Relaxed structures from a DFT study of the aqueous cleavage of the Al-Sb bond of Al(OH)2(H2O)-SbH2 (a cluster model of AlSb) by HF; 3 further explicit waters

They can include metastable forms and fragments. Learned potentials proposed many of the starting structures.

The reactants' complex (1 Al, 1 F, 13 H, 6 O and 1 Sb atoms, singlet), relaxed in B3LYP-D4 in a continuum of water:
22
pbc="F F F"
O -0.768 0.72 1.376
Al -0.968 -0.344 -0.054
O -0.703 -1.994 0.481
O 0.495 0.144 -1.061
Sb -3.14 0.24 -1.478
F -0.229 3.015 1.079
O 0.574 2.719 -1.495
O 1.772 -2.654 1.3
O 2.805 -0.713 -0.266
H -1.384 0.603 2.114
H -1.121 -2.705 -0.026
H 0.552 1.125 -1.305
H 1.42 -0.161 -0.759
H -4.193 -0.234 -0.201
H -3.229 -1.329 -2.183
H -0.479 1.995 1.235
H -0.121 3.006 -2.107
H 0.263 2.991 -0.602
H 1.824 -2.508 2.257
H 0.829 -2.448 1.053
H 3.269 -0.047 0.265
H 2.53 -1.421 0.378

The products' complex (1 Al, 1 F, 13 H, 6 O and 1 Sb atoms, singlet), relaxed in B3LYP-D4 in a continuum of water:
22
pbc="F F F"
O 0.743 0.813 2.61
Al 1.387 0.13 1.147
O 1.04 -1.555 0.813
O 0.794 1.155 -0.243
Sb -2.615 -0.345 0.917
F 3.082 0.307 1.147
O -1.012 3 0.202
O 1.121 -2.368 -1.749
O 0.428 0.101 -2.57
H -0.218 0.807 2.717
H 0.183 -1.885 1.121
H 0.651 0.771 -1.176
H 0.113 1.878 -0.074
H -1.937 -1.654 1.799
H -4.129 -1.15 0.796
H 0.718 -0.835 -2.394
H -1.75 2.518 0.615
H -0.723 3.635 0.878
H 1.144 -2.11 -0.786
H 2.024 -2.648 -1.961
H 1.042 0.444 -3.238
H -2.083 -1.007 -0.574

An intermediate (1 Al, 1 F, 13 H, 6 O and 1 Sb atoms, singlet), relaxed in B3LYP-D4 in a continuum of water:
22
pbc="F F F"
O 1.25 -0.821 0.189
Al 0.728 0.018 -1.283
O -0.582 1.157 -0.677
O 0.121 2.774 1.22
Sb -0.361 -1.595 -3.095
F 1.953 1.082 -1.829
O -2.642 -0.135 0.23
O 1.622 0.818 2.327
O -0.957 -1.907 1.4
H 1.508 0.171 1.582
H -1.048 -2.827 1.11
H 0.711 2.142 1.712
H 0.697 3.498 0.93
H 1.144 -2.359 -3.437
H -0.132 -0.481 -4.388
H 1.19 0.405 3.09
H -1.435 0.705 -0.358
H -0.319 1.844 0.028
H -0.125 -1.581 0.971
H -2.128 -0.869 0.661
H 1.95 -1.484 0.103
H -3.144 -0.556 -0.485

An intermediate (1 Al, 1 F, 13 H, 6 O and 1 Sb atoms, singlet), relaxed in B3LYP-D4 in a continuum of water:
22
pbc="F F F"
O -0.376 0.125 -1.748
Al -0.639 -1.338 -0.707
O -1.974 -1.127 0.371
O 0.84 -1.423 0.353
Sb 2.98 -0.038 -2.466
F -0.642 -2.688 -1.717
O 0.765 -0.091 2.507
O -0.999 2.348 -0.602
O -1.548 1.125 1.782
H 0.596 0.187 -2.082
H -2.873 -1.315 0.068
H 1.686 -1.212 -0.11
H 0.841 -0.888 1.249
H 2.818 -1.623 -3.142
H 3.214 -0.742 -0.89
H -1.862 0.294 1.333
H -0.048 0.462 2.377
H 1.505 0.535 2.559
H -0.608 1.034 -1.328
H -1.2 2.055 0.322
H -0.228 2.933 -0.528
H -2.247 1.39 2.399
